Relaxed structures from a DFT study of Be on Ga's site at the extrinsic stacking fault on (0001) in GaN (P63mc)

They can include metastable forms and reference structures, such as a clean host or a free molecule. Learned potentials proposed many of the starting structures, and made any amorphous part.

A guest at one site (BeGa131N132, charge -1), relaxed in r2SCAN:
264
Lattice="9.551 -5.5143 0 0 11.0286 0 0 0 28.5262" pbc="T T T"
N 4.776 -2.757 1.945
N 7.959 -2.757 1.945
N 0 0 1.944
N 3.184 0 1.944
N 6.368 0 1.945
N 1.592 2.757 1.944
N 4.776 2.757 1.945
N 7.96 2.757 1.945
N 0 5.514 1.945
N 3.184 5.514 1.945
N 6.368 5.514 1.945
N 1.592 8.271 1.945
Ga 6.367 -3.676 2.594
Ga 1.592 -0.919 2.593
Ga 4.776 -0.919 2.593
Ga 7.959 -0.919 2.594
Ga 0 1.838 2.593
Ga 3.184 1.838 2.593
Ga 6.368 1.838 2.594
Ga 1.592 4.595 2.593
Ga 4.776 4.595 2.594
Ga 7.96 4.595 2.593
Ga 0 7.352 2.594
Ga 3.184 7.352 2.594
N 6.367 -3.676 4.542
N 1.592 -0.919 4.539
N 4.776 -0.919 4.54
N 7.959 -0.919 4.542
N 0 1.838 4.539
N 3.184 1.838 4.539
N 6.368 1.838 4.542
N 1.592 4.595 4.54
N 4.776 4.596 4.542
N 7.96 4.595 4.54
N 0 7.352 4.542
N 3.184 7.352 4.542
Ga 4.775 -2.756 5.194
Ga 7.96 -2.758 5.192
Ga 0.001 0 5.192
Ga 3.183 0 5.192
Ga 6.366 0 5.194
Ga 1.592 2.756 5.192
Ga 4.775 2.757 5.192
Ga 7.96 2.758 5.194
Ga 0.001 5.513 5.194
Ga 3.183 5.513 5.194
Ga 6.369 5.514 5.194
Ga 1.592 8.272 5.192
N 4.774 -2.754 7.139
N 7.96 -2.757 7.136
N 0.002 0.001 7.134
N 3.182 0.001 7.134
N 6.364 0 7.139
N 1.592 2.755 7.134
N 4.775 2.757 7.136
N 7.961 2.76 7.139
N 0.002 5.511 7.139
N 3.182 5.511 7.139
N 6.371 5.514 7.139
N 1.592 8.272 7.136
Ga 6.367 -3.674 7.789
Ga 1.592 -0.916 7.795
Ga 4.768 -0.914 7.799
Ga 7.957 -0.919 7.789
Ga 0.003 1.837 7.795
Ga 3.182 1.837 7.795
Ga 6.369 1.84 7.789
Ga 1.592 4.586 7.799
Ga 4.778 4.595 7.789
Ga 7.968 4.6 7.799
Ga 0.001 7.351 7.789
Ga 3.183 7.351 7.789
N 6.363 -3.672 9.731
N 1.592 -0.92 9.731
N 4.76 -0.91 9.743
N 7.954 -0.917 9.731
N -0.001 1.839 9.731
N 3.185 1.839 9.731
N 6.372 1.842 9.731
N 1.592 4.577 9.743
N 4.781 4.597 9.731
N 7.975 4.604 9.743
N 0.002 7.347 9.731
N 3.183 7.347 9.731
Ga 4.769 -2.751 10.381
Ga 7.961 -2.758 10.378
Ga 0.025 0.014 10.431
Ga 3.159 0.014 10.431
Ga 6.359 0.003 10.381
Ga 1.592 2.728 10.431
Ga 4.774 2.756 10.378
Ga 7.966 2.763 10.381
Ga 0.002 5.506 10.381
Ga 3.182 5.506 10.381
Ga 6.376 5.517 10.381
Ga 1.592 8.273 10.378
N 7.957 -2.756 12.323
N 4.761 -2.747 12.327
N 6.352 0.008 12.327
N 4.779 2.759 12.323
N 7.974 2.767 12.327
N 0.001 5.497 12.327
N 3.183 5.497 12.327
N 6.383 5.522 12.327
N 1.592 8.268 12.323
N 0.098 0.056 12.363
N 3.086 0.056 12.363
N 1.592 2.644 12.363
Ga 8.018 -4.602 12.956
Ga 3.161 -1.784 12.955
Ga 6.366 -1.837 12.959
Be 1.592 0.919 12.963
Ga 4.717 0.912 12.955
Ga 7.959 0.919 12.959
Ga 0.035 3.629 12.955
Ga 3.149 3.629 12.956
Ga 6.369 3.677 12.959
Ga 1.592 6.431 12.959
Ga 4.776 6.433 12.959
Ga 0.023 9.244 12.955
N 1.592 0.919 14.796
N 7.961 -4.596 14.914
N 3.184 -1.837 14.914
N 6.368 -1.839 14.915
N 4.774 0.918 14.914
N 7.959 0.919 14.915
N 0.001 3.675 14.914
N 3.183 3.675 14.914
N 6.367 3.676 14.915
N 1.592 6.434 14.915
N 4.776 6.433 14.915
N 0 9.192 14.914
Ga 6.374 -3.679 15.542
Ga 1.592 -0.877 15.503
Ga 4.773 -0.918 15.544
Ga 7.965 -0.923 15.542
Ga 0.037 1.817 15.503
Ga 3.147 1.817 15.503
Ga 6.361 1.835 15.542
Ga 1.592 4.592 15.544
Ga 4.77 4.591 15.542
Ga 7.962 4.597 15.544
Ga 0.001 7.36 15.542
Ga 3.183 7.36 15.542
N 6.368 -3.677 17.505
N 1.592 -0.913 17.487
N 4.777 -0.92 17.507
N 7.961 -0.919 17.505
N 0.005 1.835 17.487
N 3.179 1.835 17.487
N 6.367 1.837 17.505
N 1.592 4.596 17.507
N 4.774 4.595 17.505
N 7.958 4.595 17.507
N 0 7.354 17.505
N 3.184 7.354 17.505
Ga 4.777 -2.757 18.139
Ga 7.968 -2.762 18.128
Ga 0.004 0.002 18.13
Ga 3.18 0.002 18.13
Ga 6.368 -0.001 18.139
Ga 1.592 2.753 18.13
Ga 4.767 2.752 18.128
Ga 7.958 2.757 18.139
Ga 0.001 5.515 18.139
Ga 3.183 5.515 18.139
Ga 6.367 5.513 18.139
Ga 1.592 8.281 18.128
N 4.776 -2.757 20.099
N 7.961 -2.758 20.093
N 0.001 0 20.094
N 3.184 0 20.094
N 6.368 -0.001 20.099
N 1.592 2.757 20.094
N 4.774 2.756 20.093
N 7.959 2.757 20.099
N 0 5.515 20.099
N 3.184 5.515 20.099
N 6.367 5.514 20.099
N 1.592 8.274 20.093
Ga 6.369 -3.676 20.73
Ga 1.592 -0.918 20.729
Ga 4.775 -0.919 20.73
Ga 7.96 -0.921 20.73
Ga 0.001 1.837 20.729
Ga 3.183 1.837 20.729
Ga 6.366 1.838 20.73
Ga 1.592 4.594 20.73
Ga 4.775 4.594 20.73
Ga 7.961 4.596 20.73
Ga 0.001 7.354 20.73
Ga 3.183 7.354 20.73
N 6.368 -3.676 22.689
N 1.592 -0.919 22.688
N 4.775 -0.919 22.689
N 7.96 -0.92 22.689
N 0.001 1.838 22.688
N 3.184 1.838 22.688
N 6.367 1.838 22.689
N 1.592 4.595 22.689
N 4.776 4.595 22.689
N 7.96 4.595 22.689
N 0.001 7.353 22.689
N 3.184 7.353 22.689
Ga 4.776 -2.757 23.326
Ga 7.96 -2.758 23.326
Ga 0.001 0 23.326
Ga 3.184 0 23.326
Ga 6.368 0 23.326
Ga 1.592 2.757 23.326
Ga 4.775 2.757 23.326
Ga 7.959 2.757 23.326
Ga 0 5.514 23.326
Ga 3.184 5.514 23.326
Ga 6.368 5.514 23.326
Ga 1.592 8.272 23.326
N 4.776 -2.757 25.282
N 7.96 -2.757 25.282
N 0 0 25.282
N 3.184 0 25.282
N 6.368 0 25.282
N 1.592 2.757 25.282
N 4.776 2.757 25.282
N 7.96 2.757 25.282
N 0 5.514 25.282
N 3.184 5.514 25.282
N 6.368 5.514 25.282
N 1.592 8.271 25.282
Ga 6.368 -3.676 25.923
Ga 1.592 -0.919 25.923
Ga 4.776 -0.919 25.923
Ga 7.96 -0.919 25.923
Ga 0 1.838 25.923
Ga 3.184 1.838 25.923
Ga 6.368 1.838 25.923
Ga 1.592 4.595 25.923
Ga 4.776 4.595 25.923
Ga 7.959 4.595 25.923
Ga 0 7.352 25.923
Ga 3.184 7.352 25.923
N 6.368 -3.676 27.876
N 1.592 -0.919 27.876
N 4.776 -0.919 27.876
N 7.96 -0.919 27.876
N 0 1.838 27.876
N 3.184 1.838 27.876
N 6.368 1.838 27.876
N 1.592 4.595 27.876
N 4.776 4.595 27.876
N 7.959 4.595 27.876
N 0 7.352 27.876
N 3.184 7.352 27.876
Ga 4.776 -2.757 28.521
Ga 7.959 -2.757 28.521
Ga 0 0 28.521
Ga 3.184 0 28.521
Ga 6.368 0 28.521
Ga 1.592 2.757 28.521
Ga 4.776 2.757 28.521
Ga 7.96 2.757 28.521
Ga 0 5.514 28.521
Ga 3.184 5.514 28.521
Ga 6.368 5.514 28.521
Ga 1.592 8.271 28.521

A guest at one site (BeGa131N132, charge -1), relaxed in r2SCAN:
264
Lattice="9.551 -5.5143 0 0 11.0286 0 0 0 28.5262" pbc="T T T"
N 4.776 -2.758 1.943
N 7.96 -2.758 1.943
N 0.001 -0.001 1.943
N 3.184 -0.001 1.943
N 6.368 -0.001 1.943
N 1.593 2.757 1.943
N 4.776 2.757 1.943
N 7.96 2.757 1.943
N 0.001 5.514 1.943
N 3.184 5.514 1.943
N 6.368 5.514 1.943
N 1.593 8.271 1.943
Ga 6.368 -3.677 2.588
Ga 1.593 -0.92 2.587
Ga 4.776 -0.92 2.587
Ga 7.96 -0.92 2.587
Ga 0.001 1.838 2.587
Ga 3.184 1.838 2.587
Ga 6.368 1.838 2.587
Ga 1.593 4.595 2.587
Ga 4.776 4.595 2.587
Ga 7.96 4.595 2.587
Ga 0.001 7.352 2.588
Ga 3.184 7.352 2.587
N 6.368 -3.677 4.538
N 1.593 -0.92 4.538
N 4.776 -0.92 4.538
N 7.96 -0.919 4.538
N 0.001 1.838 4.538
N 3.184 1.838 4.538
N 6.368 1.838 4.538
N 1.592 4.595 4.538
N 4.776 4.595 4.538
N 7.96 4.595 4.538
N 0.001 7.352 4.538
N 3.184 7.352 4.538
Ga 4.776 -2.758 5.186
Ga 7.96 -2.757 5.186
Ga 0.001 0 5.186
Ga 3.184 0 5.186
Ga 6.368 0 5.186
Ga 1.593 2.757 5.186
Ga 4.776 2.757 5.186
Ga 7.96 2.757 5.186
Ga 0.001 5.513 5.186
Ga 3.184 5.513 5.186
Ga 6.368 5.513 5.186
Ga 1.593 8.271 5.186
N 4.775 -2.758 7.134
N 7.96 -2.757 7.134
N 0.002 0 7.133
N 3.184 0 7.133
N 6.367 0 7.133
N 1.593 2.757 7.133
N 4.776 2.757 7.133
N 7.96 2.758 7.134
N 0 5.513 7.134
N 3.184 5.513 7.133
N 6.369 5.513 7.134
N 1.593 8.271 7.134
Ga 6.368 -3.677 7.784
Ga 1.593 -0.919 7.786
Ga 4.776 -0.919 7.786
Ga 7.958 -0.918 7.787
Ga 0.001 1.838 7.786
Ga 3.184 1.838 7.786
Ga 6.368 1.838 7.786
Ga 1.593 4.594 7.786
Ga 4.776 4.594 7.786
Ga 7.962 4.596 7.787
Ga 3.184 7.349 7.787
Ga 0.001 7.352 7.784
N 6.368 -3.677 9.728
N 1.594 -0.92 9.731
N 4.775 -0.92 9.731
N 7.955 -0.916 9.732
N 0.001 1.839 9.731
N 3.184 1.838 9.73
N 6.368 1.839 9.731
N 1.591 4.594 9.731
N 4.778 4.594 9.731
N 7.965 4.598 9.732
N 3.184 7.346 9.732
N 0.001 7.352 9.728
Ga 7.959 -2.756 10.38
Ga 0.008 0.004 10.391
Ga 3.184 0.002 10.388
Ga 6.361 0.004 10.391
Ga 9.55 0 10.38
Ga 1.594 2.756 10.388
Ga 4.775 2.756 10.388
Ga 7.961 2.758 10.38
Ga 3.184 5.505 10.391
Ga 6.37 5.514 10.38
Ga 1.593 8.269 10.38
Ga 4.775 8.269 10.38
N 7.956 -2.754 12.324
N 0.016 0.008 12.337
N 3.184 -0.002 12.325
N 6.353 0.008 12.337
N 9.546 0.001 12.324
N 1.592 2.757 12.325
N 4.777 2.757 12.325
N 7.964 2.76 12.324
N 3.184 5.496 12.337
N 6.373 5.516 12.324
N 1.594 8.265 12.324
N 4.775 8.265 12.324
Ga 7.968 -4.593 12.976
Ga 3.184 -1.837 12.974
Ga 6.362 -1.833 12.976
Ga 1.617 0.933 13.026
Ga 4.751 0.933 13.026
Ga 7.952 0.921 12.976
Ga 3.184 3.647 13.026
Ga 0.002 3.675 12.974
Ga 6.367 3.675 12.974
Ga 1.594 6.424 12.976
Ga 4.775 6.424 12.976
Ga 0.007 9.196 12.976
N 7.976 -4.588 14.923
N 6.353 -1.829 14.923
N 9.549 -1.837 14.918
N 7.944 0.927 14.923
N 6.371 3.678 14.918
N 1.594 6.415 14.923
N 4.775 6.415 14.923
N 0.015 9.2 14.923
N 3.184 9.186 14.918
N 1.69 0.975 14.959
N 4.678 0.975 14.959
N 3.184 3.563 14.959
Ga 6.368 -3.677 15.555
Ga 1.616 -0.866 15.551
Ga 4.753 -0.866 15.551
Ga 7.958 -0.918 15.554
Ga 0.059 1.831 15.551
Be 3.184 1.838 15.559
Ga 6.31 1.831 15.551
Ga 1.628 4.548 15.551
Ga 4.741 4.548 15.551
Ga 7.962 4.596 15.554
Ga 3.184 7.35 15.554
Ga 0.001 7.352 15.555
N 3.184 1.838 17.393
N 6.368 -3.677 17.511
N 1.593 -0.918 17.51
N 4.776 -0.918 17.51
N 7.96 -0.92 17.51
N 0.002 1.837 17.51
N 6.367 1.837 17.51
N 1.593 4.594 17.51
N 4.775 4.594 17.51
N 7.96 4.595 17.51
N 0.001 7.352 17.511
N 3.184 7.352 17.51
Ga 4.775 -2.751 18.139
Ga 7.966 -2.76 18.139
Ga 0.003 0.001 18.14
Ga 3.184 0.042 18.101
Ga 6.365 0.001 18.14
Ga 1.629 2.735 18.101
Ga 4.739 2.735 18.101
Ga 7.953 2.754 18.139
Ga 0.006 5.509 18.139
Ga 3.184 5.511 18.14
Ga 6.363 5.509 18.139
Ga 1.594 8.278 18.139
N 4.776 -2.757 20.1
N 7.96 -2.758 20.1
N 0 -0.001 20.1
N 3.184 0.005 20.082
N 6.369 -0.001 20.1
N 1.597 2.754 20.082
N 4.771 2.754 20.082
N 7.959 2.757 20.1
N 0.001 5.514 20.1
N 3.184 5.515 20.1
N 6.368 5.514 20.1
N 1.593 8.271 20.1
Ga 6.368 -3.677 20.729
Ga 1.598 -0.915 20.721
Ga 4.771 -0.915 20.721
Ga 7.959 -0.919 20.73
Ga 0.007 1.84 20.721
Ga 3.184 1.838 20.723
Ga 6.361 1.84 20.721
Ga 1.593 4.588 20.721
Ga 4.775 4.588 20.721
Ga 7.96 4.595 20.73
Ga 0.001 7.352 20.729
Ga 3.184 7.352 20.73
N 6.368 -3.677 22.69
N 1.594 -0.919 22.686
N 4.775 -0.919 22.686
N 7.96 -0.919 22.69
N 0.002 1.838 22.686
N 3.184 1.838 22.688
N 6.367 1.838 22.686
N 1.592 4.593 22.686
N 4.776 4.593 22.686
N 7.96 4.595 22.69
N 0.001 7.352 22.69
N 3.184 7.352 22.69
Ga 4.776 -2.756 23.321
Ga 7.961 -2.758 23.322
Ga 0.002 0 23.32
Ga 3.184 0 23.321
Ga 6.367 0 23.32
Ga 1.593 2.756 23.321
Ga 4.776 2.756 23.321
Ga 7.959 2.756 23.322
Ga 0.002 5.513 23.322
Ga 3.184 5.512 23.32
Ga 6.367 5.513 23.321
Ga 1.593 8.272 23.322
N 4.776 -2.757 25.281
N 7.96 -2.758 25.281
N 0.001 0 25.28
N 3.184 0 25.281
N 6.368 0 25.28
N 1.593 2.757 25.281
N 4.776 2.757 25.281
N 7.96 2.756 25.281
N 0.001 5.514 25.281
N 3.184 5.514 25.28
N 6.368 5.514 25.281
N 1.592 8.271 25.281
Ga 6.368 -3.677 25.918
Ga 1.593 -0.919 25.918
Ga 4.776 -0.919 25.918
Ga 7.96 -0.919 25.917
Ga 0.001 1.838 25.918
Ga 3.184 1.838 25.918
Ga 6.368 1.838 25.918
Ga 1.593 4.595 25.918
Ga 4.776 4.595 25.918
Ga 7.96 4.595 25.917
Ga 0.001 7.352 25.918
Ga 3.184 7.352 25.917
N 6.368 -3.677 27.874
N 1.593 -0.919 27.875
N 4.776 -0.919 27.875
N 7.96 -0.919 27.874
N 0.001 1.838 27.875
N 3.184 1.838 27.875
N 6.368 1.838 27.875
N 1.593 4.595 27.875
N 4.776 4.595 27.875
N 7.96 4.595 27.874
N 0.001 7.352 27.874
N 3.184 7.352 27.874
Ga 4.776 -2.758 28.515
Ga 7.96 -2.758 28.515
Ga 0.001 -0.001 28.516
Ga 3.184 0 28.516
Ga 6.368 -0.001 28.516
Ga 1.593 2.757 28.516
Ga 4.776 2.757 28.516
Ga 7.96 2.757 28.515
Ga 0.001 5.514 28.515
Ga 3.184 5.514 28.516
Ga 6.368 5.514 28.515
Ga 1.593 8.271 28.515

A guest at one site (BeGa131N132, charge -1), relaxed in r2SCAN:
264
Lattice="9.551 -5.5143 0 0 11.0286 0 0 0 28.5262" pbc="T T T"
Ga 4.775 -2.757 0.002
Ga 7.958 -2.757 0
Ga -0.001 0 -0.001
Ga 3.184 0 0
Ga 6.367 0 0.002
Ga 1.592 2.757 0
Ga 4.775 2.757 0.002
Ga 7.959 2.756 0
Ga -0.001 5.514 0.002
Ga 3.183 5.514 0.002
Ga 6.366 5.514 0
Ga 1.591 8.271 0
N 7.958 -2.757 1.947
N -0.001 0 1.945
N 3.184 0 1.947
N 6.367 0 1.95
N 1.592 2.757 1.947
N 7.959 2.756 1.947
N 3.183 5.514 1.95
N 6.366 5.515 1.947
N 1.591 8.27 1.947
N 4.775 -2.757 1.95
N 4.775 2.757 1.95
N -0.001 5.514 1.95
Ga 6.368 -3.677 2.602
Ga 1.592 -0.919 2.596
Ga 4.774 -0.919 2.601
Ga 7.959 -0.92 2.601
Ga 0 1.838 2.596
Ga 3.182 1.837 2.602
Ga 6.368 1.838 2.601
Ga 1.592 4.594 2.601
Ga 4.776 4.596 2.601
Ga 7.958 4.595 2.596
Ga 0 7.353 2.602
Ga 3.182 7.353 2.601
N 6.369 -3.677 4.547
N 1.592 -0.919 4.537
N 4.773 -0.918 4.547
N 7.959 -0.921 4.547
N 0 1.838 4.537
N 3.181 1.837 4.547
N 6.369 1.839 4.547
N 1.592 4.593 4.547
N 4.777 4.596 4.547
N 7.959 4.595 4.537
N 0 7.354 4.547
N 3.181 7.353 4.547
Ga 4.776 -2.758 5.197
Ga 7.964 -2.762 5.203
Ga 0 0 5.193
Ga 3.177 -0.003 5.203
Ga 6.367 0 5.198
Ga 1.586 2.753 5.203
Ga 4.774 2.757 5.197
Ga 7.96 2.764 5.203
Ga 0 5.515 5.197
Ga 3.183 5.514 5.198
Ga 6.373 5.512 5.203
Ga 1.59 8.278 5.203
N 4.775 -2.757 7.139
N 7.967 -2.765 7.145
N 0 0 7.117
N 3.173 -0.003 7.145
N 6.367 0 7.143
N 1.584 2.75 7.145
N 4.776 2.757 7.139
N 7.962 2.768 7.145
N 0 5.514 7.139
N 3.183 5.514 7.143
N 6.377 5.511 7.145
N 1.589 8.282 7.145
Ga 6.369 -3.677 7.79
Ga 1.564 -0.903 7.836
Ga 4.767 -0.916 7.79
Ga 7.961 -0.927 7.79
Ga 0 1.807 7.836
Ga 3.182 1.837 7.79
Ga 6.373 1.844 7.79
Ga 1.59 4.587 7.79
Ga 4.783 4.598 7.79
Ga 7.986 4.611 7.836
Ga 0 7.355 7.79
Ga 3.177 7.358 7.79
N 6.364 -3.674 9.732
N 4.759 -0.912 9.735
N 7.961 -0.936 9.735
N 3.187 1.84 9.732
N 6.381 1.849 9.735
N 1.59 4.578 9.735
N 4.791 4.602 9.735
N 0 7.349 9.732
N 3.169 7.363 9.735
N 1.494 -0.863 9.768
N 0 1.725 9.768
N 8.057 4.652 9.768
Ga 4.774 -2.756 10.365
Ga 7.995 -2.804 10.36
Be 0 0 10.368
Ga 3.125 -0.007 10.36
Ga 6.367 0 10.363
Ga 1.556 2.71 10.36
Ga 4.777 2.758 10.365
Ga 7.982 2.811 10.36
Ga 0 5.513 10.365
Ga 3.184 5.514 10.363
Ga 6.425 5.507 10.36
Ga 1.569 8.326 10.36
N 0 0 12.2
N 4.776 -2.758 12.321
N 7.961 -2.758 12.319
N 3.182 -0.001 12.319
N 6.367 0 12.319
N 1.59 2.756 12.319
N 4.775 2.757 12.321
N 7.959 2.759 12.319
N 0 5.515 12.321
N 3.184 5.514 12.319
N 6.369 5.513 12.319
N 1.592 8.273 12.319
Ga 7.996 -4.617 12.907
Ga 3.181 -1.837 12.949
Ga 6.374 -1.842 12.947
Ga 1.555 0.898 12.907
Ga 4.769 0.916 12.947
Ga 7.96 0.927 12.947
Ga 0 3.673 12.949
Ga 3.177 3.672 12.947
Ga 6.37 3.678 12.949
Ga 1.591 6.441 12.947
Ga 4.782 6.43 12.947
Ga 0 9.233 12.907
N 7.965 -4.598 14.891
N 3.185 -1.839 14.912
N 6.369 -1.838 14.91
N 1.586 0.916 14.891
N 4.774 0.918 14.91
N 7.958 0.92 14.91
N 0 3.678 14.912
N 3.182 3.676 14.91
N 6.366 3.675 14.912
N 1.592 6.435 14.91
N 4.776 6.432 14.91
N 0 9.197 14.891
Ga 6.376 -3.681 15.531
Ga 1.588 -0.917 15.533
Ga 4.776 -0.92 15.542
Ga 7.96 -0.918 15.542
Ga 0 1.834 15.533
Ga 3.175 1.833 15.531
Ga 6.366 1.838 15.542
Ga 1.591 4.597 15.542
Ga 4.775 4.594 15.542
Ga 7.963 4.597 15.533
Ga 0 7.362 15.531
Ga 3.185 7.352 15.542
N 6.369 -3.678 17.498
N 1.591 -0.919 17.499
N 4.776 -0.92 17.505
N 7.959 -0.918 17.505
N 0 1.838 17.499
N 3.181 1.837 17.498
N 6.366 1.838 17.505
N 1.592 4.596 17.505
N 4.775 4.595 17.505
N 7.959 4.595 17.499
N 0 7.355 17.498
N 3.184 7.352 17.505
Ga 4.778 -2.759 18.138
Ga 7.96 -2.758 18.138
Ga 0 0 18.137
Ga 3.182 -0.001 18.138
Ga 6.367 0 18.141
Ga 1.591 2.756 18.138
Ga 4.773 2.756 18.138
Ga 7.959 2.758 18.138
Ga 0 5.517 18.138
Ga 3.183 5.514 18.141
Ga 6.368 5.514 18.138
Ga 1.591 8.273 18.138
N 4.776 -2.758 20.097
N 7.959 -2.757 20.097
N 0 0 20.097
N 3.183 0 20.097
N 6.367 0 20.099
N 1.591 2.757 20.097
N 4.774 2.757 20.097
N 7.959 2.757 20.097
N 0 5.515 20.097
N 3.183 5.514 20.099
N 6.367 5.514 20.097
N 1.592 8.272 20.097
Ga 6.368 -3.677 20.734
Ga 1.591 -0.919 20.734
Ga 4.775 -0.919 20.734
Ga 7.959 -0.919 20.734
Ga 0 1.838 20.734
Ga 3.183 1.838 20.734
Ga 6.367 1.838 20.734
Ga 1.591 4.595 20.734
Ga 4.775 4.595 20.734
Ga 7.959 4.595 20.734
Ga 0 7.353 20.734
Ga 3.183 7.353 20.734
N 6.367 -3.676 22.69
N 1.591 -0.919 22.69
N 4.775 -0.919 22.69
N 7.959 -0.919 22.69
N 0 1.838 22.69
N 3.183 1.838 22.69
N 6.367 1.838 22.69
N 1.591 4.595 22.69
N 4.775 4.595 22.69
N 7.959 4.595 22.69
N 0 7.352 22.69
N 3.183 7.352 22.69
Ga 4.775 -2.757 23.331
Ga 7.959 -2.757 23.331
Ga 0 0 23.331
Ga 3.183 0 23.331
Ga 6.367 0 23.331
Ga 1.591 2.757 23.331
Ga 4.775 2.757 23.331
Ga 7.959 2.757 23.331
Ga 0 5.514 23.331
Ga 3.183 5.514 23.331
Ga 6.367 5.514 23.331
Ga 1.591 8.271 23.331
N 4.775 -2.757 25.284
N 7.959 -2.757 25.284
N -0.001 0 25.284
N 3.183 0 25.284
N 6.367 0 25.284
N 1.591 2.757 25.284
N 4.775 2.757 25.284
N 7.959 2.757 25.284
N -0.001 5.514 25.284
N 3.183 5.514 25.284
N 6.367 5.514 25.284
N 1.591 8.271 25.284
Ga 6.367 -3.676 25.929
Ga 1.592 -0.919 25.929
Ga 4.775 -0.919 25.929
Ga 7.959 -0.919 25.929
Ga 0 1.838 25.929
Ga 3.183 1.838 25.929
Ga 6.367 1.838 25.929
Ga 1.591 4.595 25.929
Ga 4.775 4.595 25.929
Ga 7.959 4.595 25.929
Ga 0 7.352 25.929
Ga 3.183 7.352 25.929
N 6.366 -3.676 27.879
N 1.592 -0.92 27.878
N 4.775 -0.92 27.879
N 7.959 -0.919 27.879
N -0.001 1.838 27.878
N 3.184 1.838 27.879
N 6.366 1.838 27.879
N 1.591 4.596 27.879
N 4.775 4.595 27.879
N 7.958 4.595 27.878
N -0.001 7.352 27.879
N 3.184 7.352 27.879
